Relaxed crystal structures

TlOH (P21), relaxed in rev-vdW-DF2:
{"group": "P2_1", "cell": {"a": 3.756, "b": 4.997, "c": 5.467, "beta": 97.13}, "sites": [["Tl", "2a", 0.2101, 0, 0.3048], ["O", "2a", 0.3064, 0.6772, 0.9752], ["H", "2a", 0.3989, 0.5115, 0.0574]]}

TlOH (P3m1), relaxed in rev-vdW-DF2:
{"group": "P3m1", "cell": {"a": 3.826, "c": 4.383}, "sites": [["Tl", "1a", 0, 0, 0], ["O", "1b", "1/3", "2/3", 0.2729], ["H", "1b", "1/3", "2/3", 0.4959]]}

TlOH (P-3m1), relaxed in rev-vdW-DF2:
{"group": "P-3m1", "cell": {"a": 3.771, "c": 8.742}, "sites": [["Tl", "2d", "1/3", "2/3", 0.1958], ["O", "2d", "2/3", "1/3", 0.3408], ["H", "2d", "2/3", "1/3", 0.4526]]}

TlOH (R-3m), relaxed in rev-vdW-DF2:
{"group": "R-3m", "cell": {"a": 3.799, "c": 25.433}, "sites": [["Tl", "6c", 0, 0, 0.2707], ["O", "6c", 0, 0, 0.1117], ["H", "6c", 0, 0, 0.1501]]}

TlOH (R-3m), relaxed in rev-vdW-DF2:
{"group": "R-3m", "cell": {"a": 3.826, "c": 23.959}, "sites": [["Tl", "6c", 0, 0, 0.3991], ["O", "6c", 0, 0, 0.117], ["H", "6c", 0, 0, 0.1579]]}

TlOH (R3m), relaxed in rev-vdW-DF2:
{"group": "R3m", "cell": {"a": 3.811, "c": 13.37}, "sites": [["Tl", "3a", 0, 0, 0], ["O", "3a", 0, 0, 0.4236], ["H", "3a", 0, 0, 0.4966]]}

TlOH (R-3m), relaxed in rev-vdW-DF2:
{"group": "R-3m", "cell": {"a": 3.84, "c": 75.968}, "sites": [["Tl", "6c", 0, 0, 0.3541], ["Tl", "6c", 0, 0, 0.4111], ["Tl", "6c", 0, 0, 0.4681], ["O", "6c", 0, 0, 0.0366], ["O", "6c", 0, 0, 0.0937], ["O", "6c", 0, 0, 0.151], ["H", "6c", 0, 0, 0.0494], ["H", "6c", 0, 0, 0.1066], ["H", "6c", 0, 0, 0.1639]]}

TlOH (R-3m), relaxed in rev-vdW-DF2:
{"group": "R-3m", "cell": {"a": 3.842, "c": 180.143}, "sites": [["Tl", "6c", 0, 0, 0.342], ["Tl", "6c", 0, 0, 0.3661], ["Tl", "6c", 0, 0, 0.3902], ["Tl", "6c", 0, 0, 0.4143], ["Tl", "6c", 0, 0, 0.4384], ["Tl", "6c", 0, 0, 0.4625], ["Tl", "6c", 0, 0, 0.4866], ["O", "6c", 0, 0, 0.0154], ["O", "6c", 0, 0, 0.0395], ["O", "6c", 0, 0, 0.0636], ["O", "6c", 0, 0, 0.0877], ["O", "6c", 0, 0, 0.1118], ["O", "6c", 0, 0, 0.1359], ["O", "6c", 0, 0, 0.16], ["H", "6c", 0, 0, 0.0208], ["H", "6c", 0, 0, 0.0449], ["H", "6c", 0, 0, 0.069], ["H", "6c", 0, 0, 0.0931], ["H", "6c", 0, 0, 0.1172], ["H", "6c", 0, 0, 0.1413], ["H", "6c", 0, 0, 0.1655]]}

BiOBr (P4/nmm), relaxed in rev-vdW-DF2:
{"group": "P4/nmm", "origin": 1, "cell": {"a": 3.944, "c": 8.202}, "sites": [["Bi", "2c", 0, 0.5, 0.1536], ["O", "2a", 0, 0, 0], ["Br", "2c", 0, 0.5, 0.6564]]}
